Relaxed structures from a DFT study of these cases:
- In in place of one Ti atom 1.3 Å below the Al-terminated Al3Ti(110) surface
- In in place of one Ti atom 4.0 Å below the Al-terminated Al3Ti(110) surface

They can include metastable forms, forms that only their symmetry keeps from distorting, and reference structures, such as a clean host or a free molecule. Many lattices were held, and may come from another functional. Learned potentials proposed many of the starting structures, and made any amorphous part.

A slab (42 Al, 1 In and 11 Ti atoms), relaxed in rev-vdW-DF2 with the first 18 atoms held:
54
Lattice="9.1961 0 0 -4.0263 7.6053 0 0 0 24.3" pbc="T T F"
Al 4.598 0 5.5
Al 6.992 1.268 5.5
Al 0.191 2.535 5.5
Al 2.585 3.803 5.5
Al 4.979 5.07 5.5
Al -1.823 6.338 5.5
Ti 0 0 6.854
Al 2.394 1.268 6.854
Ti 4.789 2.535 6.854
Al -2.013 3.803 6.854
Ti 0.381 5.07 6.854
Al 2.776 6.338 6.854
Al 4.598 0 8.209
Al 6.992 1.268 8.209
Al 0.191 2.535 8.209
Al 2.585 3.803 8.209
Al 4.979 5.07 8.209
Al -1.823 6.338 8.209
Al 0.006 0.001 9.564
Ti 2.389 1.264 9.638
Al 4.789 2.534 9.614
Ti -2.007 3.806 9.638
Al 0.378 5.067 9.564
Ti 2.776 6.338 9.684
Al 7.033 1.268 10.911
Al 2.547 3.802 10.911
Al 5.003 5.103 10.911
Al 0.551 7.573 10.911
Al 0.192 2.534 10.956
Al -1.821 6.338 10.957
Ti 0.427 5.094 12.295
Ti 5.127 7.582 12.295
Al 2.324 1.229 12.355
Al -1.937 3.841 12.354
Al 2.778 6.338 12.353
In 4.794 2.537 12.708
Al 0.192 2.535 13.675
Al -1.822 6.339 13.676
Al 7.1 1.202 13.761
Al 2.482 3.868 13.761
Al 4.986 5.196 13.761
Al 0.568 7.483 13.761
Ti 2.776 6.337 15.047
Ti 2.411 1.276 15.137
Ti 7.166 3.793 15.135
Al 0.025 0.012 15.247
Al 0.357 5.057 15.244
Al 4.789 2.533 15.711
Al 0.19 2.536 16.338
Al -1.822 6.336 16.338
Al 7.016 1.226 16.389
Al 2.562 3.842 16.389
Al 4.959 5.11 16.389
Al 0.592 7.562 16.391
